Relaxed point defects in TiSe4Li4 (Pnma)

Each is one defect in a periodic cell, named by the atoms that it adds and removes. Nearby atoms may have rearranged, and its site needn't be the most stable one. Unless it was free, the lattice is the bulk crystal's, which may come from another functional.

Li in place of one Ti atom (Li33Se32Ti7, charge -3), loosely relaxed in r2SCAN+rVV10:
72
Lattice="0 8.3925 -6.4014 0 8.3925 6.4014 14.5686 0 0" pbc="T T T"
Li 7.245 8.379 -6.362
Li 12.017 8.61 -5.377
Se 9.499 8.485 -4.816
Se 6.106 6.241 -4.646
Se 2.309 8.259 -4.53
Se 13.349 10.488 -4.49
Li 4.679 8.376 -4.213
Li 8.572 6.26 -4.109
Ti 8.463 10.492 -4.088
Li 14.485 8.377 -3.501
Ti 6.081 6.275 -2.265
Li 9.887 4.228 -2.16
Li 9.807 8.326 -2.196
Li 5.982 10.491 -2.234
Li 9.812 12.655 -2.198
Li 2.449 8.26 -1.969
Li 2.443 12.715 -1.968
Se 8.482 10.494 -1.704
Li 13.258 10.488 -1.678
Se 12.29 4.099 -1.585
Se 0.991 6.133 -1.616
Se 12.202 8.159 -1.618
Se 1.217 10.484 -1.631
Se 12.206 12.819 -1.619
Se 4.98 4.314 -1.525
Se 8.363 6.265 -1.506
Se 5.045 8.265 -1.531
Se 5.039 12.713 -1.53
Se 8.365 14.711 -1.504
Se 1.373 2.096 -1.421
Ti 13.296 6.154 -0.919
Ti 13.295 14.827 -0.917
Li 13.633 2.094 -0.607
Li 2.461 4.141 -0.619
Li 7.245 4.208 0.038
Li 7.262 8.36 0.075
Li 7.264 12.618 0.071
Ti 1.229 10.488 0.739
Li 12.02 3.975 1.024
Li 1.224 6.342 0.985
Li 12.157 8.465 0.953
Li 12.161 12.513 0.954
Li 1.224 14.637 0.988
Li 1.317 2.096 1.207
Se 13.242 6.219 1.462
Se 2.303 8.522 1.496
Se 2.3 12.455 1.497
Se 13.239 14.764 1.463
Se 6.188 2.1 1.566
Se 9.503 4.104 1.584
Se 9.602 8.507 1.596
Se 6.229 10.491 1.575
Se 13.546 10.488 1.568
Se 9.606 12.471 1.597
Se 6.105 6.342 1.753
Se 2.306 4.328 1.872
Li 4.676 4.213 2.19
Li 4.64 8.45 2.248
Li 4.637 12.532 2.247
Li 8.571 6.325 2.293
Ti 8.511 10.491 2.326
Li 14.481 4.21 2.896
Li 0.355 8.784 3.423
Li 0.353 12.19 3.424
Ti 6.082 6.313 4.136
Li 9.884 8.359 4.242
Li 5.984 10.493 4.185
Se 8.479 10.493 4.71
Se 0.989 6.454 4.79
Se 12.286 8.485 4.818
Se 4.982 8.279 4.88
Li 2.463 8.445 5.782

Ti in place of one Se atom (Li32Se31Ti9, charge +2, atomic moments summing to 1.5 μB), relaxed in r2SCAN+rVV10:
72
Lattice="0 8.3925 -6.4014 0 8.3925 6.4014 14.5686 0 0" pbc="T T T"
Li 11.958 8.465 -5.424
Se 9.512 8.457 -4.854
Li 4.652 8.557 -4.935
Se 5.705 6.245 -4.702
Se 13.54 10.372 -4.577
Li 8.328 6.302 -4.277
Ti 8.502 10.48 -4.122
Li 14.368 4.412 -3.315
Ti 3.321 6.242 -3.175
Li 14.238 8.238 -3.125
Li 0.017 12.502 -3.071
Li 5.917 10.396 -2.375
Ti 5.949 6.324 -2.302
Li 9.866 4.37 -2.219
Li 9.82 8.283 -2.241
Li 9.81 12.592 -2.147
Se 4.554 8.264 -1.929
Se 4.694 4.352 -1.737
Se 8.419 10.417 -1.742
Se 8.236 6.329 -1.58
Se 1.12 6.353 -1.644
Se 5.036 12.669 -1.595
Se 12.27 12.686 -1.588
Se 12.327 4.294 -1.519
Se 12.247 8.258 -1.487
Se 8.35 14.685 -1.487
Se 1.301 1.899 -1.29
Se 1.236 10.586 -1.349
Li 2.575 12.762 -1.041
Li 13.372 2.078 -0.857
Li 13.307 10.489 -0.867
Ti 13.321 14.705 -0.925
Li 2.358 4.158 -0.816
Ti 13.391 6.287 -0.787
Li 2.375 8.428 -0.776
Li 7.349 12.408 -0.177
Li 7.456 4.274 0.089
Li 7.51 8.373 0.101
Li 1.276 15.037 0.764
Ti 1.244 10.658 1.03
Li 11.991 12.579 1.007
Ti 1.232 2.047 1.062
Li 12.094 4.096 1.145
Li 12.083 8.471 1.122
Li 1.367 6.304 1.311
Se 6.257 2.173 1.423
Se 6.296 10.415 1.473
Se 13.384 14.758 1.469
Se 9.62 4.081 1.627
Se 13.408 6.298 1.585
Se 9.638 8.529 1.634
Se 9.536 12.554 1.555
Se 6.138 6.312 1.719
Se 2.222 12.782 1.655
Se 2.347 4.022 1.766
Se 2.336 8.634 1.768
Se 13.533 10.587 1.763
Li 4.739 12.311 1.911
Li 4.818 4.165 2.179
Li 4.854 8.455 2.178
Li 8.636 6.305 2.312
Ti 8.549 10.531 2.303
Li 14.45 8.465 3.228
Ti 6.096 6.29 4.115
Li 6.004 10.566 4.123
Li 9.816 8.378 4.246
Li 2.617 8.28 4.376
Se 1.025 6.311 4.666
Se 8.503 10.593 4.68
Se 12.262 8.322 4.787
Se 5.048 8.312 4.877
Li 7.426 8.594 6.203

Ti in place of one Se atom (Li32Se31Ti9, charge +4, atomic moments summing to 1.6 μB), loosely relaxed in r2SCAN+rVV10:
72
Lattice="0 8.3925 -6.4014 0 8.3925 6.4014 14.5686 0 0" pbc="T T T"
Li 11.808 8.432 -5.617
Se 9.444 8.816 -4.91
Se 5.985 6.463 -4.817
Se 13.601 10.374 -4.831
Se 2.375 8.298 -4.59
Li 8.503 6.566 -4.304
Ti 1.326 10.421 -4.272
Li 4.891 8.664 -4.237
Ti 8.381 10.788 -4.138
Li 14.013 8.028 -3.513
Ti 6.019 6.41 -2.454
Li 9.889 4.509 -2.366
Li 9.645 8.587 -2.295
Li 9.758 12.941 -2.271
Li 5.903 10.833 -2.099
Se 0.951 6.222 -1.96
Se 12.349 4.062 -1.763
Se 12.078 8.103 -1.791
Ti 2.297 8.396 -1.813
Se 1.091 10.649 -1.814
Se 8.406 10.778 -1.761
Se 12.253 12.71 -1.834
Se 4.849 4.474 -1.697
Se 8.251 6.488 -1.646
Se 4.871 8.407 -1.635
Se 4.838 13.188 -1.5
Li 13.038 10.378 -1.265
Ti 13.247 6.157 -1.1
Li 2.41 12.727 -1.115
Li 13.54 1.986 -0.992
Ti 13.297 14.703 -1.042
Li 3.426 15.412 -0.574
Li 7.377 0.451 -0.229
Li 4.073 2.507 -0.163
Li 7.345 4.327 -0.219
Li 7.3 12.892 -0.074
Li 4.029 6.271 0.012
Li 7.314 8.612 -0.016
Li 1.119 6.035 0.614
Ti 1.173 10.37 0.626
Li 11.893 12.402 0.743
Li 11.903 8.32 0.816
Li 11.884 3.992 0.89
Se 2.313 8.28 0.937
Li 1.054 14.599 0.956
Se 2.398 3.976 1.322
Se 13.282 6.181 1.292
Se 13.132 14.607 1.332
Se 9.536 8.731 1.432
Se 13.505 10.325 1.432
Se 6.213 10.726 1.356
Se 9.537 12.767 1.434
Se 9.466 4.354 1.496
Se 2.168 12.331 1.486
Se 6.057 2.419 1.561
Se 5.939 6.607 1.686
Li 4.644 12.683 2.013
Li 8.471 6.556 2.138
Li 4.602 8.831 2.101
Ti 8.5 10.75 2.138
Li 4.705 4.432 2.38
Li 14.285 12.577 2.733
Li 14.315 8.081 2.824
Li 14.329 4.53 3.015
Li 6.091 10.798 3.898
Li 9.841 8.61 4.03
Ti 5.996 6.72 4.067
Se 8.504 10.766 4.529
Se 12.307 8.342 4.61
Se 1.039 6.393 4.68
Se 8.262 6.636 4.766
Se 4.884 8.74 4.755

Ti in place of one Se atom (Li32Se31Ti9, charge +3, atomic moments summing to 2.3 μB), relaxed in r2SCAN+rVV10:
72
Lattice="0 8.3925 -6.4014 0 8.3925 6.4014 14.5686 0 0" pbc="T T T"
Li 11.915 8.578 -5.432
Li 4.913 8.349 -5.01
Se 13.388 6.481 -4.942
Se 9.502 8.357 -4.83
Se 13.456 10.502 -4.556
Li 8.366 6.193 -4.215
Ti 8.514 10.394 -4.1
Li 14.377 4.494 -3.324
Li 14.16 8.354 -3.152
Ti 3.389 5.989 -3.057
Li 14.434 12.672 -3.132
Li 5.953 10.301 -2.353
Li 9.865 4.262 -2.2
Ti 6.003 6.224 -2.201
Li 9.834 8.206 -2.226
Li 9.809 12.527 -2.164
Se 4.552 8.158 -2.009
Se 1.153 6.392 -1.702
Se 8.452 10.341 -1.718
Se 5.043 12.562 -1.557
Se 12.238 12.817 -1.58
Se 4.725 4.323 -1.502
Se 12.332 4.399 -1.534
Se 8.278 6.248 -1.502
Se 12.256 8.324 -1.475
Se 8.344 14.614 -1.464
Se 1.197 10.571 -1.39
Li 2.522 12.787 -1.407
Se 1.3 2 -1.196
Li 13.257 10.598 -0.891
Ti 13.289 14.839 -0.941
Li 13.358 2.191 -0.827
Ti 13.415 6.365 -0.796
Li 2.421 8.443 -0.763
Li 2.345 4.251 -0.648
Li 7.472 12.325 -0.167
Li 7.468 4.137 0.093
Li 7.545 8.351 0.116
Li 1.216 14.975 0.692
Ti 1.234 10.722 0.973
Li 4.699 12.232 1.012
Li 11.993 12.696 1.013
Li 12.043 4.225 1.112
Li 12.068 8.559 1.133
Ti 1.163 2.166 1.152
Se 6.261 2.095 1.461
Li 1.372 6.424 1.5
Se 6.295 10.347 1.48
Se 9.612 4.002 1.631
Se 13.408 6.387 1.572
Se 9.567 12.46 1.579
Se 2.267 12.846 1.552
Se 9.635 8.44 1.656
Se 13.542 10.686 1.745
Se 6.103 6.252 1.785
Se 2.355 8.757 1.782
Se 5.766 14.4 1.814
Se 2.3 4.122 1.898
Li 4.806 4.078 2.181
Li 4.865 8.41 2.226
Li 8.611 6.221 2.319
Ti 8.547 10.448 2.315
Li 14.43 8.613 3.247
Li 5.958 10.566 4.092
Ti 6.086 6.226 4.168
Li 9.812 8.298 4.243
Li 2.616 8.417 4.394
Se 0.992 6.437 4.626
Se 8.483 10.517 4.691
Se 12.245 8.459 4.783
Se 5.041 8.25 4.959
Li 7.496 8.55 6.171

Ti in place of one Se atom (Li32Se31Ti9, charge +1, atomic moments summing to 2.2 μB), relaxed in r2SCAN+rVV10:
72
Lattice="0 8.3925 -6.4014 0 8.3925 6.4014 14.5686 0 0" pbc="T T T"
Li 11.97 8.475 -5.385
Se 9.505 8.418 -4.847
Se 5.718 6.251 -4.711
Li 4.635 8.575 -4.667
Se 13.532 10.408 -4.6
Li 8.309 6.281 -4.192
Ti 8.507 10.455 -4.126
Li 14.402 4.373 -3.282
Ti 3.344 6.221 -3.145
Li 14.325 8.299 -3.097
Li 0.033 12.545 -3.08
Li 5.941 10.412 -2.37
Ti 5.912 6.316 -2.291
Li 9.844 4.355 -2.203
Li 9.831 8.248 -2.214
Li 9.822 12.581 -2.164
Se 4.577 8.318 -1.938
Se 4.729 4.271 -1.739
Se 8.436 10.412 -1.743
Se 1.144 6.367 -1.624
Se 5.022 12.663 -1.619
Se 12.272 12.706 -1.567
Se 12.318 4.321 -1.546
Se 8.238 6.306 -1.54
Se 12.277 8.311 -1.515
Se 8.345 14.663 -1.521
Se 1.265 1.96 -1.348
Se 1.241 10.624 -1.347
Li 2.575 12.782 -0.98
Li 13.34 2.104 -0.886
Li 13.329 10.518 -0.862
Ti 13.329 14.72 -0.889
Li 2.4 4.17 -0.841
Ti 13.405 6.313 -0.812
Li 2.394 8.468 -0.812
Li 7.326 12.43 -0.164
Li 7.419 4.249 0.044
Li 7.492 8.34 0.073
Li 1.293 15.048 0.823
Ti 1.214 2.077 1.014
Ti 1.255 10.662 1.041
Li 12 12.585 1.039
Li 12.106 4.14 1.109
Li 12.084 8.493 1.072
Li 1.346 6.313 1.17
Se 6.258 2.15 1.421
Se 6.289 10.399 1.452
Se 13.397 14.767 1.504
Se 9.629 4.052 1.607
Se 13.409 6.33 1.578
Se 9.637 8.511 1.621
Se 9.525 12.545 1.558
Se 2.332 4.045 1.739
Se 6.123 6.289 1.688
Se 2.243 12.769 1.694
Se 2.326 8.612 1.75
Se 13.531 10.588 1.758
Li 4.764 12.309 2.004
Li 4.798 4.144 2.152
Li 4.833 8.432 2.152
Li 8.623 6.277 2.267
Ti 8.541 10.511 2.29
Li 14.42 8.427 3.184
Ti 6.088 6.275 4.083
Li 6.003 10.521 4.1
Li 9.811 8.348 4.233
Li 2.589 8.328 4.371
Se 1.034 6.337 4.715
Se 8.494 10.553 4.67
Se 5.036 8.285 4.835
Se 12.249 8.325 4.814
Li 7.375 8.527 6.235

Ti in place of one Se atom (Li32Se31Ti9, charge +5, atomic moments summing to 0.8 μB), relaxed in r2SCAN+rVV10:
72
Lattice="0 8.3925 -6.4014 0 8.3925 6.4014 14.5686 0 0" pbc="T T T"
Li 11.781 8.386 -5.603
Se 9.446 8.833 -4.905
Se 5.971 6.483 -4.807
Se 13.608 10.385 -4.812
Se 2.328 8.267 -4.499
Li 8.488 6.599 -4.299
Li 4.884 8.684 -4.269
Ti 1.319 10.428 -4.263
Ti 8.383 10.803 -4.136
Li 14.006 8.023 -3.543
Ti 5.998 6.417 -2.457
Li 9.888 4.54 -2.362
Li 9.639 8.604 -2.294
Li 9.745 12.961 -2.28
Li 5.914 10.874 -2.103
Se 1.013 6.216 -1.911
Se 12.374 4.068 -1.767
Se 12.082 8.071 -1.8
Ti 2.332 8.319 -1.789
Se 1.112 10.562 -1.798
Se 8.408 10.793 -1.759
Se 12.233 12.698 -1.814
Se 4.835 4.483 -1.723
Se 8.214 6.516 -1.64
Se 4.819 8.441 -1.641
Se 4.843 13.216 -1.499
Li 12.998 10.363 -1.281
Li 2.43 12.685 -1.152
Ti 13.257 6.153 -1.083
Li 13.536 1.976 -0.989
Ti 13.287 14.682 -1.026
Li 3.381 15.404 -0.748
Li 7.405 0.476 -0.248
Li 4.126 2.519 -0.186
Li 7.354 4.34 -0.211
Li 7.323 12.902 -0.089
Li 4.042 6.21 0.04
Li 7.349 8.649 0.001
Li 1.12 6.017 0.68
Ti 1.158 10.353 0.654
Li 11.889 8.295 0.81
Li 11.863 12.396 0.76
Li 11.849 3.983 0.875
Se 2.321 8.262 0.912
Li 1.067 14.56 0.918
Se 2.414 3.955 1.34
Se 13.272 6.172 1.298
Se 6.222 10.741 1.34
Se 13.159 14.58 1.35
Se 9.555 8.765 1.429
Se 13.502 10.304 1.442
Se 9.529 12.81 1.442
Se 9.458 4.373 1.494
Se 2.168 12.297 1.494
Se 6.056 2.43 1.566
Se 5.947 6.627 1.676
Li 4.662 12.69 1.977
Li 8.487 6.586 2.129
Li 4.632 8.852 2.103
Ti 8.509 10.781 2.137
Li 4.745 4.444 2.388
Li 14.274 12.549 2.715
Li 14.274 8.058 2.868
Li 14.267 4.514 3.025
Li 6.104 10.811 3.883
Li 9.845 8.637 4.025
Ti 6.014 6.742 4.061
Se 8.511 10.793 4.529
Se 12.304 8.325 4.635
Se 1.022 6.343 4.656
Se 8.272 6.658 4.763
Se 4.894 8.761 4.758

Ti in place of one Li atom (Li31Se32Ti9, charge +3), loosely relaxed in r2SCAN+rVV10:
72
Lattice="0 8.3925 -6.4014 0 8.3925 6.4014 14.5686 0 0" pbc="T T T"
Li 12.079 8.474 -5.428
Se 2.437 8.428 -4.857
Ti 4.852 8.386 -4.754
Se 9.592 8.545 -4.795
Se 13.632 10.455 -4.734
Li 8.608 6.323 -4.2
Ti 8.472 10.481 -4.064
Li 14.554 12.582 -3.175
Li 14.414 8.379 -3.049
Ti 6.012 6.248 -2.318
Li 9.878 4.29 -2.216
Li 5.929 10.511 -2.18
Li 9.866 12.602 -2.167
Se 4.759 8.285 -2.133
Li 9.828 8.342 -2.15
Se 0.997 6.333 -1.675
Se 8.417 10.458 -1.702
Se 12.277 4.257 -1.594
Se 8.247 6.346 -1.552
Se 12.234 8.299 -1.596
Se 12.286 12.67 -1.625
Se 1.321 2.132 -1.464
Se 5.003 4.283 -1.549
Se 1.235 10.457 -1.457
Se 5.018 12.716 -1.481
Se 8.396 14.652 -1.486
Li 13.383 2.089 -0.978
Li 2.499 4.359 -1.029
Li 2.495 12.633 -0.972
Ti 13.287 6.284 -0.878
Li 2.435 8.295 -0.911
Li 13.308 10.486 -0.917
Ti 13.337 14.678 -0.899
Li 7.398 4.215 -0.192
Li 7.403 12.442 -0.088
Li 7.411 8.4 0.138
Ti 1.296 2.164 0.884
Ti 1.215 10.483 0.934
Li 1.212 14.614 0.918
Li 12.019 4.084 1.024
Li 1.178 6.327 0.958
Li 12.049 8.477 1.013
Li 12.031 12.518 1.001
Se 13.285 6.276 1.5
Se 13.339 14.705 1.49
Se 6.076 2.145 1.579
Se 9.483 4.071 1.592
Se 2.275 4.164 1.616
Se 9.583 8.495 1.578
Se 6.228 10.435 1.56
Se 9.543 12.487 1.577
Se 2.265 8.471 1.698
Se 13.521 10.497 1.695
Se 2.26 12.493 1.654
Se 6.04 14.594 1.656
Se 6.017 6.412 1.88
Li 4.664 8.537 2.191
Li 4.655 12.359 2.194
Li 4.642 4.305 2.32
Li 8.544 6.313 2.303
Ti 8.52 10.485 2.324
Li 14.467 8.313 3.125
Li 14.486 12.669 3.137
Li 9.942 8.321 4.139
Li 6.066 10.47 4.21
Ti 6.109 6.303 4.252
Se 1.054 6.268 4.738
Se 8.553 10.508 4.72
Se 12.318 8.309 4.786
Li 2.519 8.288 5.154
Se 5.127 8.308 5.325
Li 7.723 8.474 6.141

Ti in place of one Li atom (Li31Se32Ti9, charge +2, atomic moments summing to 0.9 μB), loosely relaxed in r2SCAN+rVV10:
72
Lattice="0 8.3925 -6.4014 0 8.3925 6.4014 14.5686 0 0" pbc="T T T"
Li 12.081 8.465 -5.413
Se 2.361 8.393 -4.837
Se 9.608 8.528 -4.792
Se 13.616 10.454 -4.731
Ti 4.855 8.36 -4.641
Li 8.588 6.317 -4.181
Ti 8.516 10.492 -4.067
Li 14.508 4.257 -3.244
Li 14.564 12.562 -3.178
Li 14.479 8.384 -3.067
Ti 5.995 6.289 -2.362
Li 9.854 4.311 -2.209
Li 5.982 10.534 -2.225
Li 9.846 12.643 -2.176
Li 9.825 8.332 -2.146
Se 4.79 8.346 -2.024
Se 1.009 6.311 -1.656
Se 8.464 10.482 -1.699
Se 4.993 4.306 -1.563
Se 12.275 4.263 -1.598
Se 8.241 6.355 -1.554
Se 12.254 8.292 -1.605
Se 12.278 12.668 -1.627
Se 1.299 2.111 -1.464
Se 1.22 10.459 -1.455
Se 5.005 12.711 -1.524
Se 8.37 14.68 -1.508
Li 13.375 2.091 -0.964
Li 2.514 4.32 -1.014
Li 2.51 12.627 -0.982
Ti 13.301 6.28 -0.878
Li 2.462 8.302 -0.926
Li 13.302 10.484 -0.919
Ti 13.334 14.673 -0.904
Li 7.37 4.226 -0.191
Li 7.364 12.485 -0.069
Li 7.365 8.387 0.116
Ti 1.291 2.115 0.891
Ti 1.209 10.481 0.932
Li 1.219 14.612 0.905
Li 12.022 4.087 1.025
Li 1.201 6.296 0.969
Li 12.039 8.469 1.006
Li 12.03 12.516 1
Se 13.298 6.277 1.502
Se 13.345 14.689 1.485
Se 6.177 2.127 1.554
Se 2.294 4.116 1.626
Se 9.508 4.099 1.583
Se 9.575 8.49 1.572
Se 6.228 10.448 1.555
Se 2.265 12.484 1.646
Se 9.555 12.493 1.576
Se 6.07 14.555 1.634
Se 2.262 8.469 1.682
Se 13.512 10.491 1.694
Se 5.988 6.432 1.849
Li 4.677 12.385 2.213
Li 4.698 4.263 2.273
Li 8.504 6.314 2.29
Li 4.662 8.553 2.251
Ti 8.52 10.488 2.313
Li 14.484 8.319 3.138
Li 9.912 8.318 4.145
Ti 6.071 6.331 4.232
Li 6.057 10.487 4.207
Se 1.044 6.258 4.72
Se 8.556 10.512 4.705
Se 12.309 8.306 4.788
Li 2.514 8.279 5.247
Se 5.087 8.332 5.234
Li 7.649 8.491 6.174

One interstitial Li atom (Li65Se64Ti16, charge +1), relaxed in r2SCAN+rVV10:
145
Lattice="0 -8.3925 -12.8027 0 8.3925 -12.8027 14.5686 -8.3925 0" pbc="T T T"
Ti 8.528 -6.295 -23.364
Li 14.527 -8.376 -22.372
Li 9.794 -4.049 -21.511
Ti 6.028 -2.102 -21.51
Se 8.543 -6.294 -20.959
Se 0.973 -2.067 -20.852
Se 4.982 -4.111 -20.781
Se 8.308 -2.102 -20.752
Se 4.987 -0.101 -20.769
Se 12.171 -8.397 -20.641
Se 12.171 -4.197 -20.641
Se 1.274 2.095 -20.646
Li 2.508 -4.119 -20.22
Li 2.533 -0.089 -20.183
Ti 13.277 -10.459 -20.056
Li 13.432 -6.297 -20.096
Li 10.519 -6.294 -19.346
Li 7.217 -4.144 -19.193
Ti 1.258 2.096 -18.259
Li 1.248 -2.103 -18.24
Li 12.136 -8.418 -17.918
Li 12.137 -4.175 -17.915
Se 13.358 -10.568 -17.68
Se 6.224 -6.295 -17.664
Se 9.6 -8.238 -17.649
Se 9.6 -4.352 -17.648
Se 2.281 -4.296 -17.583
Se 13.54 -6.297 -17.487
Se 6.056 -2.122 -17.493
Se 2.297 0.084 -17.547
Li 8.537 -10.481 -16.966
Li 4.719 -8.323 -16.99
Li 4.72 -4.267 -16.991
Li 8.537 -2.11 -16.965
Li 4.763 0.063 -17.014
Ti 8.468 -6.295 -16.851
Li 0.016 -4.223 -15.975
Li 0.091 0.016 -15.897
Li 0.093 4.173 -15.894
Ti 6.049 -2.112 -15.106
Li 6.023 2.098 -15.064
Li 9.811 -12.518 -15
Li 5.989 -6.295 -15.022
Li 9.811 -0.071 -14.999
Li 9.828 -8.451 -14.931
Li 9.828 -4.14 -14.93
Se 8.485 -6.295 -14.486
Se 8.503 2.098 -14.524
Se 12.275 -12.504 -14.418
Se 8.328 -10.471 -14.351
Se 4.976 -8.491 -14.368
Se 12.292 -8.488 -14.443
Se 4.976 -4.098 -14.369
Se 12.293 -4.108 -14.444
Se 1.04 -2.106 -14.424
Se 5.001 -0.106 -14.385
Se 12.274 -0.091 -14.418
Se 5.001 4.301 -14.386
Se 1.04 6.298 -14.424
Se 8.328 -2.119 -14.35
Se 1.224 -6.297 -14.241
Se 1.25 2.096 -14.245
Li 2.526 -8.464 -13.751
Li 2.526 -4.129 -13.752
Li 2.551 -0.084 -13.753
Li 2.551 4.277 -13.752
Li 13.312 -14.69 -13.722
Ti 13.324 -10.502 -13.688
Li 13.328 -6.298 -13.74
Ti 13.324 -2.093 -13.689
Li 7.242 -8.405 -12.779
Li 7.242 -4.185 -12.779
Li 7.261 -0.015 -12.832
Ti 1.216 -6.296 -11.857
Ti 1.222 2.097 -11.857
Li 12.032 -12.675 -11.81
Li 12.016 -8.317 -11.803
Li 12.016 -4.277 -11.802
Li 1.218 -2.103 -11.806
Li 12.032 0.081 -11.81
Li 1.218 6.296 -11.807
Se 9.562 -12.675 -11.279
Se 13.294 -10.499 -11.299
Se 6.219 -6.295 -11.266
Se 13.294 -2.094 -11.3
Se 9.562 0.085 -11.279
Se 6.245 2.098 -11.267
Se 9.553 -8.298 -11.245
Se 9.554 -4.291 -11.245
Se 13.502 -14.689 -11.082
Se 6.019 -10.492 -11.091
Se 2.263 -8.299 -11.128
Se 13.504 -6.297 -11.123
Se 2.263 -4.293 -11.127
Se 6.019 -2.099 -11.091
Se 2.267 0.087 -11.135
Se 2.267 4.106 -11.134
Li 8.496 -10.478 -10.585
Li 4.727 -8.315 -10.592
Li 4.727 -4.275 -10.592
Li 8.495 -2.111 -10.585
Li 4.731 0.073 -10.608
Li 4.731 4.122 -10.607
Ti 8.499 -6.295 -10.514
Li 14.527 -12.609 -9.569
Li 14.528 -8.408 -9.575
Li 14.528 -4.186 -9.576
Ti 6.027 -2.095 -8.707
Li 9.792 -0.148 -8.707
Li 9.798 -8.466 -8.612
Li 6.022 -6.295 -8.644
Li 9.798 -4.124 -8.612
Li 6.035 2.098 -8.646
Se 8.508 -6.294 -8.13
Se 12.25 -8.525 -8.001
Se 4.986 -4.096 -7.967
Se 12.25 -4.07 -8.002
Se 0.973 -2.134 -8.049
Se 4.982 -0.086 -7.978
Se 8.307 -2.095 -7.949
Se 1.204 2.095 -7.886
Li 2.532 -4.112 -7.381
Li 2.508 -0.082 -7.416
Ti 13.277 -10.528 -7.252
Li 13.292 -6.297 -7.347
Li 7.279 -8.391 -6.406
Li 7.278 -4.199 -6.407
Li 7.214 -0.055 -6.388
Ti 1.223 2.096 -5.503
Li 12.013 -8.288 -5.377
Li 12.013 -4.304 -5.377
Li 1.247 -2.099 -5.436
Se 13.357 -10.416 -4.876
Se 6.235 -6.295 -4.877
Se 9.556 -8.305 -4.826
Se 9.556 -4.286 -4.827
Se 2.28 0.094 -4.781
Se 13.523 -6.296 -4.719
Se 2.297 -4.286 -4.744
Se 6.055 -2.076 -4.691
Li 4.763 -4.261 -4.212
Ti 8.508 -6.295 -4.105
Li 0.016 0.023 -3.172
Ti 6.049 -2.085 -2.304
Li 7.26 -4.182 -0.03
